Relaxed structures from a DFT study of Se on O's site in In2O3 (Ia-3)

They can include metastable forms and reference structures, such as a clean host or a free molecule. Learned potentials proposed many of the starting structures, and made any amorphous part.

A periodic cell (In64O95Se, charge +2), relaxed in HSE06:
160
Lattice="-10.1395 0 10.1395 -10.1395 0 -10.1395 0 -10.1395 -10.1395" pbc="T T T"
O -8.929 -9.032 -16.796
O -11.702 -8.943 -16.328
In -10.139 -7.603 -15.578
In -7.597 -9.809 -15.251
O -13.688 -8.955 -14.135
O -9.034 -8.563 -14.022
O -11.251 -6.648 -14.026
O -6.243 -9.057 -13.694
In -12.787 -7.597 -12.765
In -7.509 -7.624 -12.746
In -10.53 -4.993 -12.736
O -11.436 -9.136 -11.808
O -8.897 -6.1 -11.744
O -8.521 -8.966 -11.401
O -14.125 -8.596 -11.361
O -11.782 -6.238 -11.408
O -3.975 -8.576 -11.332
O -6.19 -6.632 -11.341
O -11.266 -3.507 -11.329
In -10.16 -7.613 -11.188
In -12.775 -9.877 -10.238
In -7.565 -5.383 -10.174
In -2.541 -9.8 -10.131
In -12.681 -4.73 -10.145
In -15.192 -7.582 -9.806
In -5.092 -7.619 -9.795
In -10.142 -2.552 -9.79
O -16.703 -8.954 -9.03
O -6.685 -8.927 -9
O -13.635 -6.259 -9.009
O -3.555 -6.251 -9.029
O -8.599 -3.986 -8.996
O -14.092 -3.499 -8.951
O -11.699 -1.201 -9.03
O -1.129 -8.577 -8.931
Se -10.495 -8.033 -8.806
O -9.204 -6.772 -8.701
O -13.878 -9.007 -8.601
O -3.898 -9.021 -8.58
O -16.393 -6.183 -8.578
O -6.35 -6.184 -8.581
O -11.342 -3.966 -8.566
O -8.936 -1.16 -8.57
In -17.727 -7.6 -7.61
In -2.551 -7.607 -7.611
In -4.741 -5.06 -7.617
In -14.876 -5.037 -7.617
In -7.587 -2.552 -7.611
In -12.68 -2.529 -7.61
In -10.478 -0.01 -7.611
In -7.528 -7.609 -7.473
In -12.769 -7.546 -7.464
In -9.851 -4.998 -7.477
O -1.206 -6.17 -6.661
O -16.405 -3.96 -6.635
O -6.271 -3.969 -6.637
O -14.01 -1.117 -6.643
O -8.886 -9.048 -6.506
O -11.356 -6.152 -6.524
O -16.294 -8.578 -6.29
O -3.973 -6.623 -6.288
O -11.248 -1.576 -6.275
O -11.688 -8.969 -6.19
O -6.136 -8.604 -6.241
O -14.145 -6.588 -6.231
O -18.714 -6.265 -6.187
O -13.645 -3.868 -6.179
O -3.517 -3.856 -6.206
O -9.002 -3.482 -6.242
O -6.615 -1.202 -6.207
O -8.583 -6.261 -6.136
In -15.208 -2.538 -5.416
In -5.071 -2.533 -5.416
In -10.138 -7.605 -5.328
In -2.542 -5.397 -5.113
In -17.747 -4.729 -5.081
In -12.674 -0.347 -5.092
In -7.569 -9.827 -5.001
In -12.699 -5.381 -5.008
In -7.597 -4.718 -5.038
In -15.198 -7.623 -4.724
In -5.089 -7.578 -4.735
In -10.145 -2.544 -4.728
O -16.753 -6.264 -3.977
O -1.596 -3.857 -3.98
O -8.549 -1.214 -3.987
O -13.629 -8.935 -3.948
O -6.648 -6.267 -3.94
O -11.694 -3.877 -3.935
O -16.332 -3.507 -3.879
O -6.18 -3.498 -3.875
O -14.092 -1.572 -3.885
O -3.961 -1.562 -3.88
O -9.032 -8.583 -3.81
O -11.26 -6.633 -3.82
O -3.901 -6.151 -3.555
O -6.274 -9.01 -3.486
O -14.016 -6.195 -3.486
O -19.086 -3.957 -3.512
O -8.947 -3.946 -3.485
O -11.339 -1.139 -3.53
In -15.543 -5.06 -2.556
In -12.681 -2.559 -2.555
In -9.767 -0.085 -2.611
In -14.902 -0.029 -2.58
In -12.674 -7.601 -2.499
In -7.612 -7.604 -2.503
In -10.473 -5.067 -2.501
In -5.422 -5.058 -2.53
In -17.75 -2.533 -2.54
In -7.59 -2.537 -2.529
In -2.552 -2.524 -2.53
In -4.721 -0.005 -2.531
O -14.017 -3.967 -1.57
O -3.877 -3.955 -1.566
O -16.415 -1.121 -1.573
O -6.27 -1.102 -1.563
O -11.342 -9.024 -1.541
O -8.942 -6.186 -1.542
O -6.17 -6.627 -1.195
O -11.262 -3.478 -1.181
O -19.163 -1.587 -1.181
O -9.017 -1.552 -1.187
O -8.574 -8.952 -1.071
O -11.701 -6.254 -1.076
O -16.774 -3.867 -1.13
O -6.635 -3.868 -1.108
O -13.68 -1.246 -1.148
O -3.508 -1.193 -1.113
In -15.228 -2.553 -0.357
In -10.141 -7.606 -0.318
In -5.071 -2.529 -0.345
In -7.603 -5.412 0.005
In -12.68 -4.718 0.006
In -17.737 -0.35 0.008
In -7.606 -0.328 0
In -10.128 -2.52 0.342
O -8.58 -3.883 1.111
O -11.647 -0.998 1.146
O -9.018 -6.638 1.21
O -14.094 -3.482 1.185
O -16.317 -1.577 1.187
O -6.181 -1.556 1.189
O -11.339 -3.878 1.569
O -8.912 -1.159 1.587
In -9.799 -5.056 2.531
In -7.575 -2.563 2.529
In -12.698 -2.506 2.522
In -15.527 0 2.519
In -5.411 -0.02 2.533
In -10.341 -0.167 2.747
O -14.001 -1.09 3.494
O -9.024 -3.495 3.875
O -11.28 -1.624 3.915
O -6.629 -1.204 3.965
In -12.684 -0.343 5.097
In -10.13 -2.545 5.436
O -8.585 -1.203 6.204
O -11.335 -1.119 6.647
In -9.807 -0.005 7.642

A periodic cell (In64O95Se), relaxed in HSE06:
160
Lattice="-10.1395 0 10.1395 -10.1395 0 -10.1395 0 -10.1395 -10.1395" pbc="T T T"
O -8.946 -9.034 -16.767
O -11.703 -8.955 -16.319
In -10.137 -7.625 -15.546
In -7.603 -9.794 -15.206
O -13.666 -8.935 -14.124
O -9.018 -8.573 -14.007
O -11.235 -6.616 -14.026
O -6.263 -9.023 -13.64
In -12.688 -7.545 -12.751
In -9.799 -10.133 -12.667
In -7.6 -7.605 -12.669
In -10.482 -5.049 -12.67
O -11.342 -8.922 -11.791
O -8.938 -6.17 -11.712
O -14.2 -8.428 -11.426
O -3.959 -8.584 -11.339
O -6.181 -6.633 -11.334
O -11.724 -6.233 -11.281
O -11.261 -3.49 -11.337
O -8.591 -8.951 -11.249
In -10.135 -7.558 -10.502
In -12.804 -9.455 -10.295
In -2.534 -9.806 -10.139
In -7.593 -5.399 -10.143
In -12.682 -4.714 -10.146
In -15.27 -7.553 -9.778
In -5.067 -7.616 -9.803
In -10.142 -2.532 -9.798
O -16.796 -8.945 -9.023
O -6.632 -8.945 -9.032
O -11.282 -8.445 -8.97
O -9.011 -6.617 -8.952
O -3.51 -6.299 -9.025
O -13.661 -6.238 -9.031
O -8.572 -3.867 -9.033
O -11.7 -1.197 -9.022
O -1.112 -8.586 -8.94
O -14.092 -3.495 -8.95
O -3.872 -9.04 -8.58
O -14.069 -8.937 -8.582
O -16.42 -6.173 -8.553
O -6.277 -6.2 -8.582
O -11.334 -3.955 -8.58
O -8.942 -1.113 -8.576
In -10.44 -10.114 -7.581
In -17.747 -7.623 -7.595
In -12.678 -7.57 -7.597
In -7.609 -7.604 -7.619
In -2.535 -7.621 -7.608
In -14.863 -5.056 -7.606
In -9.799 -5.066 -7.612
In -4.768 -5.112 -7.6
In -12.671 -2.533 -7.609
In -7.607 -2.534 -7.613
In -10.481 -0.008 -7.602
O -8.941 -9.016 -6.638
O -11.337 -6.165 -6.621
O -1.197 -6.216 -6.615
O -16.394 -3.956 -6.621
O -6.284 -3.957 -6.634
O -14.008 -1.116 -6.65
O -16.317 -8.58 -6.262
O -6.199 -8.573 -6.279
O -3.96 -6.656 -6.277
O -14.099 -6.623 -6.256
O -9.035 -3.503 -6.274
O -11.253 -1.568 -6.259
O -11.698 -8.946 -6.194
O -18.7 -6.283 -6.166
O -8.58 -6.271 -6.191
O -13.638 -3.873 -6.196
O -6.654 -1.191 -6.193
O -3.578 -3.934 -6.094
In -10.149 -7.592 -5.414
In -15.196 -2.541 -5.415
In -5.113 -2.514 -5.394
In -7.614 -9.798 -5.075
In -12.684 -5.399 -5.062
In -2.525 -5.439 -5.064
In -17.734 -4.729 -5.055
In -7.622 -4.728 -5.08
In -12.677 -0.348 -5.075
In -15.211 -7.601 -4.722
In -5.093 -7.597 -4.748
In -10.144 -2.538 -4.725
O -13.642 -8.941 -3.962
O -6.649 -6.261 -3.959
O -11.719 -3.861 -3.958
O -1.565 -3.876 -3.96
O -8.579 -1.19 -3.964
O -9.041 -8.574 -3.886
O -11.269 -6.64 -3.878
O -16.769 -6.262 -3.945
O -16.315 -3.503 -3.865
O -6.196 -3.508 -3.878
O -14.082 -1.573 -3.91
O -3.965 -1.566 -3.864
O -6.292 -9.012 -3.527
O -14.016 -6.177 -3.493
O -3.898 -6.162 -3.537
O -19.075 -3.95 -3.491
O -8.948 -3.961 -3.516
O -11.33 -1.109 -3.487
In -10.492 -5.095 -2.563
In -7.585 -2.527 -2.564
In -14.917 -0.006 -2.602
In -12.681 -7.612 -2.53
In -7.629 -7.601 -2.548
In -15.538 -5.056 -2.52
In -5.427 -5.063 -2.539
In -17.739 -2.533 -2.524
In -12.666 -2.511 -2.513
In -2.54 -2.534 -2.539
In -4.721 0 -2.534
O -11.34 -9.034 -1.563
O -8.961 -6.189 -1.568
O -3.888 -3.955 -1.575
O -16.441 -1.103 -1.573
O -6.252 -1.111 -1.567
O -13.988 -3.93 -1.539
O -6.218 -6.623 -1.205
O -11.21 -3.581 -1.223
O -19.176 -1.567 -1.195
O -8.966 -1.582 -1.225
O -13.733 -1.108 -1.222
O -8.581 -8.942 -1.125
O -11.72 -6.293 -1.111
O -16.749 -3.865 -1.104
O -6.651 -3.872 -1.118
O -3.498 -1.2 -1.112
In -10.151 -7.612 -0.341
In -15.179 -2.509 -0.329
In -5.07 -2.534 -0.347
In -7.6 -5.446 -0.014
In -12.665 -4.75 0.023
In -17.751 -0.341 -0.005
In -7.591 -0.346 0.005
In -9.924 -2.736 0.244
Se -11.86 -1.282 0.871
O -9.018 -6.66 1.195
O -8.49 -3.936 1.158
O -14.129 -3.579 1.235
O -16.311 -1.557 1.193
O -6.161 -1.57 1.201
O -11.308 -4.074 1.594
O -8.883 -1.142 1.579
In -15.538 -0.004 2.53
In -5.407 -0.003 2.532
In -9.773 -5.118 2.569
In -7.579 -2.527 2.568
In -12.698 -2.725 2.716
O -14.034 -1.14 3.54
O -9.01 -3.52 3.887
O -11.258 -1.599 3.915
O -6.618 -1.189 3.975
In -12.675 -0.346 5.071
In -10.126 -2.539 5.432
O -8.573 -1.192 6.186
O -11.34 -1.112 6.645
In -9.803 -0.003 7.607

A periodic cell (In64O95Se, charge +2), relaxed in DD-r2SCAN (23.2% exact exchange):
160
Lattice="-10.079 0 10.079 -10.079 0 -10.079 0 -10.079 -10.079" pbc="T T T"
O -8.873 -8.979 -16.692
O -11.632 -8.887 -16.224
In -10.078 -7.557 -15.482
In -7.551 -9.751 -15.157
O -13.605 -8.9 -14.051
O -8.983 -8.51 -13.931
O -11.18 -6.609 -13.933
O -6.207 -9.006 -13.61
In -12.711 -7.551 -12.684
In -7.462 -7.578 -12.667
In -10.465 -4.961 -12.658
O -11.37 -9.083 -11.738
O -8.839 -6.059 -11.679
O -8.467 -8.91 -11.328
O -14.042 -8.544 -11.291
O -3.954 -8.524 -11.264
O -6.15 -6.593 -11.271
O -11.712 -6.201 -11.334
O -11.194 -3.484 -11.261
In -10.097 -7.565 -11.131
In -12.693 -9.817 -10.172
In -2.525 -9.742 -10.067
In -7.524 -5.355 -10.108
In -12.604 -4.703 -10.082
In -5.06 -7.573 -9.734
In -15.1 -7.536 -9.744
In -10.08 -2.537 -9.729
O -16.604 -8.897 -8.976
O -13.551 -6.225 -8.952
O -3.531 -6.216 -8.975
O -11.628 -1.196 -8.976
O -6.647 -8.87 -8.945
O -1.119 -8.525 -8.872
O -8.547 -3.957 -8.941
O -14.011 -3.478 -8.893
Se -10.428 -7.988 -8.759
O -9.144 -6.725 -8.667
O -13.792 -8.957 -8.544
O -3.872 -8.97 -8.525
O -16.296 -6.143 -8.524
O -6.312 -6.143 -8.525
O -11.276 -3.947 -8.514
O -8.88 -1.148 -8.515
In -17.621 -7.554 -7.562
In -2.535 -7.562 -7.562
In -14.785 -5.008 -7.568
In -4.713 -5.03 -7.569
In -12.604 -2.514 -7.562
In -7.541 -2.535 -7.563
In -10.414 -0.009 -7.563
In -7.482 -7.564 -7.427
In -12.692 -7.504 -7.415
In -9.793 -4.969 -7.432
O -1.2 -6.131 -6.617
O -16.307 -3.94 -6.592
O -6.235 -3.948 -6.595
O -13.924 -1.108 -6.6
O -8.828 -8.994 -6.465
O -11.29 -6.115 -6.484
O -16.193 -8.525 -6.252
O -6.096 -8.554 -6.202
O -3.951 -6.584 -6.249
O -14.062 -6.547 -6.191
O -3.495 -3.831 -6.164
O -8.95 -3.46 -6.204
O -11.177 -1.567 -6.237
O -6.575 -1.196 -6.165
O -11.616 -8.916 -6.148
O -18.601 -6.228 -6.144
O -8.533 -6.224 -6.102
O -13.56 -3.842 -6.137
In -15.117 -2.523 -5.38
In -5.04 -2.518 -5.381
In -10.077 -7.56 -5.294
In -2.526 -5.364 -5.078
In -12.598 -0.344 -5.058
In -7.52 -9.768 -4.967
In -12.623 -5.35 -4.974
In -17.639 -4.7 -5.048
In -7.552 -4.689 -5.008
In -15.106 -7.577 -4.693
In -5.058 -7.532 -4.704
In -10.084 -2.53 -4.698
O -16.651 -6.227 -3.954
O -1.586 -3.832 -3.956
O -8.498 -1.209 -3.964
O -13.546 -8.879 -3.924
O -6.611 -6.231 -3.918
O -11.623 -3.853 -3.911
O -16.23 -3.485 -3.85
O -14.01 -1.563 -3.856
O -3.94 -1.553 -3.851
O -8.979 -8.53 -3.783
O -11.19 -6.593 -3.793
O -6.14 -3.476 -3.847
O -6.236 -8.956 -3.459
O -13.931 -6.157 -3.459
O -3.876 -6.11 -3.531
O -18.968 -3.934 -3.489
O -8.891 -3.925 -3.462
O -11.273 -1.131 -3.506
In -9.71 -0.085 -2.593
In -14.811 -0.029 -2.559
In -12.598 -7.555 -2.481
In -7.565 -7.557 -2.484
In -15.45 -5.03 -2.535
In -10.409 -5.036 -2.483
In -5.389 -5.026 -2.514
In -17.642 -2.518 -2.521
In -12.605 -2.544 -2.536
In -7.545 -2.521 -2.511
In -2.536 -2.509 -2.511
In -4.693 -0.005 -2.513
O -13.931 -3.946 -1.557
O -3.851 -3.935 -1.554
O -16.317 -1.111 -1.56
O -6.234 -1.092 -1.551
O -11.276 -8.973 -1.529
O -8.885 -6.145 -1.531
O -6.128 -6.587 -1.187
O -11.192 -3.456 -1.172
O -19.049 -1.577 -1.172
O -8.967 -1.543 -1.18
O -8.522 -8.895 -1.059
O -11.631 -6.218 -1.064
O -16.676 -3.844 -1.115
O -6.596 -3.842 -1.096
O -13.595 -1.241 -1.134
O -3.487 -1.188 -1.1
In -15.137 -2.538 -0.351
In -10.08 -7.561 -0.313
In -5.04 -2.514 -0.34
In -7.557 -5.379 0.008
In -12.603 -4.69 0.011
In -17.63 -0.346 0.012
In -7.561 -0.325 0.003
In -10.067 -2.504 0.343
O -8.527 -3.856 1.104
O -11.575 -0.995 1.145
O -8.967 -6.598 1.208
O -14.012 -3.461 1.183
O -16.216 -1.566 1.185
O -6.14 -1.546 1.186
O -11.272 -3.858 1.563
O -8.854 -1.148 1.581
In -9.741 -5.025 2.518
In -12.622 -2.49 2.509
In -7.527 -2.548 2.516
In -15.432 0.001 2.506
In -5.378 -0.02 2.522
In -10.276 -0.167 2.738
O -13.916 -1.08 3.477
O -8.972 -3.472 3.852
O -11.213 -1.618 3.895
O -6.591 -1.2 3.947
In -12.608 -0.342 5.07
In -10.069 -2.53 5.406
O -8.532 -1.196 6.168
O -11.268 -1.109 6.612
In -9.748 -0.005 7.6

A periodic cell (In64O95Se), relaxed in DD-r2SCAN (23.2% exact exchange):
160
Lattice="-10.079 0 10.079 -10.079 0 -10.079 0 -10.079 -10.079" pbc="T T T"
O -8.888 -8.984 -16.664
O -11.63 -8.9 -16.217
In -10.073 -7.581 -15.449
In -7.554 -9.737 -15.112
O -13.583 -8.879 -14.043
O -8.964 -8.522 -13.918
O -11.162 -6.577 -13.938
O -6.226 -8.973 -13.556
In -12.611 -7.5 -12.673
In -9.739 -10.073 -12.587
In -7.552 -7.56 -12.59
In -10.416 -5.02 -12.593
O -11.275 -8.871 -11.72
O -8.88 -6.131 -11.64
O -14.118 -8.376 -11.362
O -3.936 -8.533 -11.271
O -6.139 -6.593 -11.266
O -11.19 -3.47 -11.27
O -8.537 -8.895 -11.175
O -11.653 -6.199 -11.209
In -10.073 -7.514 -10.437
In -12.728 -9.4 -10.234
In -2.517 -9.748 -10.077
In -7.545 -5.366 -10.08
In -12.604 -4.687 -10.083
In -5.034 -7.571 -9.743
In -15.178 -7.508 -9.721
In -10.081 -2.517 -9.739
O -16.694 -8.889 -8.97
O -6.591 -8.89 -8.978
O -3.486 -6.263 -8.972
O -13.578 -6.204 -8.979
O -8.519 -3.842 -8.981
O -11.629 -1.193 -8.969
O -1.1 -8.535 -8.882
O -11.209 -8.396 -8.911
O -8.959 -6.578 -8.895
O -14.01 -3.475 -8.892
O -3.845 -8.988 -8.526
O -13.982 -8.886 -8.531
O -6.24 -6.161 -8.528
O -16.322 -6.135 -8.499
O -11.267 -3.935 -8.528
O -8.885 -1.104 -8.523
In -7.562 -7.558 -7.572
In -2.516 -7.575 -7.561
In -4.737 -5.082 -7.552
In -14.773 -5.027 -7.559
In -9.739 -5.036 -7.565
In -12.594 -2.518 -7.562
In -7.56 -2.518 -7.566
In -10.415 -0.008 -7.554
In -10.376 -10.054 -7.538
In -17.637 -7.578 -7.546
In -12.602 -7.526 -7.549
O -8.884 -8.964 -6.597
O -1.188 -6.176 -6.574
O -11.27 -6.125 -6.581
O -16.295 -3.936 -6.577
O -6.247 -3.937 -6.594
O -13.921 -1.107 -6.608
O -11.628 -8.891 -6.154
O -16.213 -8.53 -6.224
O -6.157 -8.522 -6.242
O -14.016 -6.584 -6.218
O -3.935 -6.618 -6.24
O -8.527 -6.235 -6.15
O -13.554 -3.848 -6.155
O -8.982 -3.481 -6.237
O -11.182 -1.559 -6.222
O -6.612 -1.186 -6.152
O -18.584 -6.249 -6.121
O -3.556 -3.909 -6.053
In -10.087 -7.547 -5.381
In -15.103 -2.526 -5.379
In -5.08 -2.501 -5.361
In -7.568 -9.739 -5.043
In -12.607 -5.366 -5.03
In -2.507 -5.407 -5.032
In -17.625 -4.702 -5.02
In -7.575 -4.7 -5.048
In -12.599 -0.345 -5.042
In -15.118 -7.555 -4.691
In -5.062 -7.55 -4.719
In -10.081 -2.522 -4.695
O -13.558 -8.886 -3.94
O -8.99 -8.522 -3.858
O -11.198 -6.602 -3.853
O -16.666 -6.227 -3.92
O -6.609 -6.225 -3.937
O -1.554 -3.851 -3.939
O -11.648 -3.835 -3.935
O -6.154 -3.487 -3.852
O -13.998 -1.563 -3.882
O -8.526 -1.186 -3.94
O -16.212 -3.481 -3.836
O -3.942 -1.558 -3.838
O -6.257 -8.958 -3.506
O -13.927 -6.137 -3.469
O -3.871 -6.121 -3.515
O -18.956 -3.929 -3.466
O -8.89 -3.94 -3.493
O -11.262 -1.099 -3.464
In -14.83 -0.003 -2.588
In -12.603 -7.567 -2.514
In -7.583 -7.555 -2.532
In -10.428 -5.065 -2.547
In -15.441 -5.025 -2.501
In -5.393 -5.034 -2.523
In -17.631 -2.518 -2.505
In -12.587 -2.494 -2.495
In -7.537 -2.512 -2.548
In -2.524 -2.52 -2.523
In -4.69 -0.001 -2.517
O -11.273 -8.983 -1.552
O -8.904 -6.148 -1.556
O -3.861 -3.935 -1.564
O -16.344 -1.091 -1.562
O -6.215 -1.102 -1.556
O -13.899 -3.907 -1.528
O -6.178 -6.582 -1.199
O -11.137 -3.56 -1.217
O -19.063 -1.558 -1.188
O -8.914 -1.573 -1.216
O -13.653 -1.096 -1.215
O -8.527 -8.886 -1.113
O -11.649 -6.257 -1.101
O -16.646 -3.838 -1.091
O -6.612 -3.847 -1.106
O -3.475 -1.196 -1.101
In -10.089 -7.567 -0.336
In -15.084 -2.491 -0.323
In -5.039 -2.519 -0.342
In -7.552 -5.414 -0.01
In -12.588 -4.722 0.023
In -17.644 -0.338 -0.003
In -7.543 -0.344 0.007
In -9.861 -2.724 0.246
Se -11.788 -1.277 0.86
O -8.965 -6.622 1.194
O -8.433 -3.913 1.157
O -14.045 -3.556 1.232
O -6.12 -1.561 1.199
O -16.21 -1.547 1.19
O -11.238 -4.056 1.586
O -8.825 -1.133 1.574
In -15.441 -0.004 2.517
In -5.372 -0.002 2.52
In -9.709 -5.089 2.559
In -7.53 -2.513 2.558
In -12.616 -2.71 2.701
O -13.944 -1.133 3.518
O -8.957 -3.499 3.867
O -11.184 -1.588 3.89
O -6.577 -1.184 3.957
In -12.597 -0.344 5.041
In -10.062 -2.523 5.402
O -8.519 -1.187 6.149
O -11.273 -1.103 6.607
In -9.743 -0.003 7.563

A periodic cell (In64O95Se, charge +2), relaxed in r2SCAN:
160
Lattice="-10.1569 0 10.1569 -10.1569 0 -10.1569 0 -10.1569 -10.1569" pbc="T T T"
O -8.944 -9.047 -16.825
O -11.723 -8.957 -16.353
In -10.156 -7.615 -15.604
In -7.61 -9.826 -15.275
O -13.709 -8.97 -14.158
O -9.05 -8.576 -14.045
O -11.269 -6.66 -14.047
O -6.254 -9.075 -13.714
In -12.805 -7.61 -12.783
In -7.522 -7.635 -12.767
In -10.547 -5.001 -12.757
O -11.454 -9.15 -11.833
O -8.906 -6.104 -11.778
O -8.531 -8.979 -11.415
O -14.147 -8.607 -11.376
O -6.199 -6.646 -11.357
O -11.801 -6.247 -11.42
O -3.983 -8.589 -11.349
O -11.282 -3.51 -11.347
In -10.171 -7.62 -11.205
In -12.788 -9.887 -10.249
In -7.583 -5.398 -10.188
In -12.701 -4.738 -10.16
In -2.545 -9.817 -10.145
In -15.216 -7.593 -9.818
In -5.101 -7.632 -9.808
In -10.158 -2.557 -9.804
O -16.734 -8.967 -9.045
O -6.699 -8.942 -9.012
O -13.653 -6.271 -9.019
O -3.558 -6.263 -9.044
O -8.611 -3.99 -9.01
O -14.117 -3.503 -8.963
O -11.719 -1.204 -9.044
O -1.129 -8.59 -8.943
Se -10.514 -8.062 -8.821
O -9.209 -6.773 -8.747
O -13.905 -9.024 -8.608
O -3.904 -9.039 -8.59
O -16.421 -6.191 -8.588
O -6.359 -6.194 -8.59
O -11.362 -3.976 -8.578
O -8.95 -1.16 -8.58
In -17.756 -7.612 -7.621
In -2.556 -7.62 -7.621
In -4.75 -5.069 -7.628
In -14.898 -5.046 -7.626
In -7.599 -2.557 -7.622
In -12.7 -2.533 -7.62
In -10.496 -0.009 -7.622
In -12.789 -7.562 -7.472
In -7.545 -7.623 -7.488
In -9.868 -5.012 -7.492
O -1.208 -6.18 -6.672
O -14.033 -1.117 -6.652
O -16.431 -3.969 -6.644
O -6.282 -3.978 -6.646
O -8.899 -9.064 -6.512
O -11.377 -6.164 -6.534
O -16.32 -8.591 -6.299
O -3.98 -6.636 -6.296
O -9.018 -3.488 -6.252
O -11.265 -1.58 -6.284
O -11.708 -8.988 -6.194
O -6.146 -8.618 -6.248
O -14.17 -6.598 -6.237
O -18.744 -6.274 -6.194
O -8.599 -6.273 -6.151
O -13.664 -3.873 -6.186
O -3.522 -3.862 -6.214
O -6.629 -1.205 -6.215
In -15.233 -2.541 -5.422
In -5.08 -2.538 -5.423
In -10.155 -7.619 -5.334
In -2.546 -5.406 -5.119
In -17.776 -4.735 -5.088
In -12.694 -0.347 -5.097
In -7.577 -9.841 -5.004
In -12.721 -5.391 -5.012
In -7.612 -4.727 -5.046
In -15.223 -7.637 -4.729
In -5.098 -7.59 -4.739
In -10.162 -2.55 -4.734
O -13.65 -8.949 -3.951
O -16.78 -6.274 -3.985
O -1.6 -3.861 -3.986
O -8.562 -1.218 -3.994
O -6.663 -6.278 -3.946
O -11.714 -3.884 -3.939
O -16.358 -3.51 -3.882
O -6.19 -3.502 -3.878
O -14.115 -1.576 -3.887
O -3.97 -1.567 -3.881
O -9.046 -8.595 -3.812
O -11.279 -6.645 -3.823
O -3.906 -6.158 -3.556
O -6.282 -9.022 -3.483
O -14.04 -6.206 -3.484
O -19.116 -3.962 -3.516
O -8.961 -3.955 -3.488
O -11.358 -1.141 -3.532
In -15.57 -5.068 -2.555
In -12.702 -2.561 -2.555
In -9.785 -0.082 -2.613
In -14.923 -0.028 -2.578
In -12.696 -7.614 -2.499
In -7.624 -7.616 -2.502
In -10.49 -5.075 -2.502
In -5.431 -5.065 -2.533
In -17.778 -2.537 -2.54
In -7.603 -2.54 -2.531
In -2.556 -2.529 -2.53
In -4.729 -0.005 -2.532
O -14.04 -3.974 -1.57
O -3.882 -3.964 -1.567
O -16.441 -1.121 -1.574
O -6.282 -1.102 -1.564
O -11.361 -9.04 -1.542
O -8.956 -6.195 -1.543
O -6.178 -6.639 -1.194
O -11.28 -3.482 -1.18
O -19.194 -1.591 -1.18
O -9.035 -1.554 -1.187
O -8.587 -8.965 -1.068
O -11.722 -6.265 -1.074
O -16.806 -3.875 -1.126
O -6.648 -3.873 -1.106
O -13.697 -1.246 -1.143
O -3.512 -1.196 -1.11
In -15.253 -2.557 -0.356
In -10.158 -7.619 -0.315
In -5.079 -2.533 -0.343
In -7.615 -5.421 0.008
In -12.701 -4.725 0.01
In -17.767 -0.35 0.012
In -7.62 -0.328 0.003
In -10.145 -2.523 0.346
O -8.593 -3.887 1.114
O -9.034 -6.65 1.216
O -14.12 -3.487 1.191
O -16.343 -1.58 1.193
O -6.19 -1.56 1.194
O -11.666 -1.002 1.156
O -11.359 -3.885 1.577
O -8.924 -1.159 1.594
In -9.816 -5.063 2.538
In -7.585 -2.567 2.535
In -12.722 -2.508 2.527
In -15.553 0 2.525
In -5.421 -0.019 2.542
In -10.356 -0.172 2.764
O -14.026 -1.09 3.504
O -9.04 -3.497 3.883
O -11.305 -1.634 3.928
O -6.642 -1.207 3.976
In -12.707 -0.345 5.111
In -10.146 -2.549 5.449
O -8.597 -1.203 6.218
O -11.353 -1.119 6.664
In -9.823 -0.005 7.659
